Relaxed structures from a DFT study of P substituting for Al at the coincidence interface of NiAl(110) with bcc Ta(110)

They can include metastable forms and reference structures, such as a clean host or a free molecule. Learned potentials proposed many of the starting structures, and made any amorphous part.

A periodic cell (Al47Ni48PTa36), relaxed in r2SCAN with the first 21 atoms held:
132
Lattice="8.5906 0 0 2.8635 8.0993 0 1.9081 0.719 25.8135" pbc="T T T"
Ta 4.364 1.773 21.035
Ta 7.228 1.773 21.035
Ta 10.091 1.773 21.035
Ta 4.667 7.039 21.037
Ta 7.531 7.039 21.037
Ta 10.395 7.039 21.037
Ta 3.089 4.404 21.104
Ta 5.953 4.404 21.104
Ta 8.816 4.404 21.104
Ni 4.522 8.462 23.332
Ni 7.386 8.462 23.332
Ni 10.249 8.462 23.332
Al 3.049 2.422 23.39
Al 5.913 2.422 23.39
Al 8.776 2.422 23.39
Ni 4.52 4.415 23.36
Ni 7.384 4.415 23.36
Ni 10.247 4.415 23.36
Al 5.99 6.406 23.39
Al 8.854 6.406 23.39
Al 11.718 6.406 23.39
Al 1.177 1.655 1.604
Al 4.04 1.655 1.608
Al 6.905 1.654 1.607
Ni 2.611 3.68 1.609
Ni 5.476 3.678 1.609
Ni 8.338 3.68 1.607
Al 4.048 5.703 1.61
Al 6.909 5.705 1.612
Al 9.772 5.706 1.609
Ni 5.474 7.73 1.601
Ni 8.338 7.729 1.602
Ni 11.204 7.728 1.601
Ni 2.606 1.644 3.628
Ni 5.476 1.641 3.63
Ni 8.342 1.641 3.627
Al 4.042 3.67 3.63
Al 6.91 3.672 3.631
Al 9.768 3.674 3.627
Ni 2.612 5.697 3.629
Ni 5.475 5.694 3.638
Ni 8.339 5.704 3.636
Al 4.044 7.718 3.627
Al 6.904 7.721 3.63
Al 9.772 7.721 3.627
Al 4.027 1.64 5.645
Al 6.923 1.642 5.647
Ni 2.598 3.668 5.649
Ni 5.477 3.658 5.649
Al 1.177 1.641 5.653
Ni 8.348 3.672 5.656
Al 4.043 5.688 5.659
Al 6.906 5.693 5.659
Al 9.77 5.696 5.657
Ni 5.465 7.715 5.656
Ni 8.339 7.727 5.65
Ni 11.211 7.715 5.653
Ni 5.477 1.64 7.62
Al 4.028 3.66 7.65
Ni 2.578 1.629 7.686
Ni 8.368 1.641 7.694
Al 6.918 3.664 7.666
Al 9.762 3.659 7.696
Ni 2.607 5.684 7.686
Ni 5.473 5.68 7.691
Ni 8.343 5.687 7.688
Al 4.046 7.708 7.705
Al 6.899 7.703 7.67
Al 9.783 7.704 7.669
Al 4.082 1.618 9.606
Al 6.863 1.629 9.621
Ni 5.45 3.663 9.642
Ni 2.633 3.624 9.66
Ni 8.302 3.624 9.705
Al 9.779 5.612 9.738
Al 4.024 5.69 9.706
Al 6.92 5.667 9.717
Ni 5.496 7.718 9.739
Ni 8.357 7.681 9.663
Ni 11.197 7.727 9.717
Al 9.762 1.663 9.853
Ni 2.988 1.582 11.67
Ni 5.447 1.613 11.714
Ni 7.914 1.592 11.711
Al 3.984 3.727 11.67
Al 6.797 3.714 11.689
Al 4.062 7.642 11.725
Al 7.043 7.553 11.732
Al 9.78 7.567 11.717
Ni 8.43 5.501 11.796
Ni 11.175 5.633 11.789
Ni 5.441 5.692 11.758
P 9.746 1.882 12.643
Ta 5.224 3.12 14.04
Ta 6.904 5.749 14.017
Ta 4.039 5.756 14.015
Ta 5.745 8.417 14.03
Ta 8.589 8.458 14.047
Ta 8.047 3.157 14.06
Ta 2.38 3.269 14.138
Ta 9.735 5.819 14.052
Ta 11.448 8.359 14.16
Ta 4.063 1.716 16.369
Ta 6.921 1.727 16.384
Ta 9.793 1.729 16.45
Ta 5.977 4.426 16.407
Ta 8.826 4.437 16.421
Ta 4.963 7.116 16.404
Ta 7.813 7.121 16.41
Ta 3.123 4.446 16.462
Ta 10.673 7.107 16.463
Ta 5.041 3.073 18.691
Ta 7.904 3.081 18.7
Ta 10.77 3.076 18.709
Ta 6.873 5.748 18.696
Ta 9.733 5.747 18.707
Ta 4.017 5.75 18.709
Ta 5.941 8.464 18.732
Ta 8.803 8.47 18.738
Ta 11.668 8.468 18.752
Ni 4.51 2.362 25.398
Ni 7.374 2.362 25.399
Ni 10.237 2.361 25.398
Al 5.952 4.408 25.401
Al 8.815 4.408 25.401
Al 11.679 4.409 25.4
Ni 4.53 6.456 25.402
Ni 7.394 6.456 25.399
Ni 10.256 6.456 25.401
Al 5.953 8.458 25.38
Al 8.815 8.459 25.381
Al 11.679 8.458 25.381
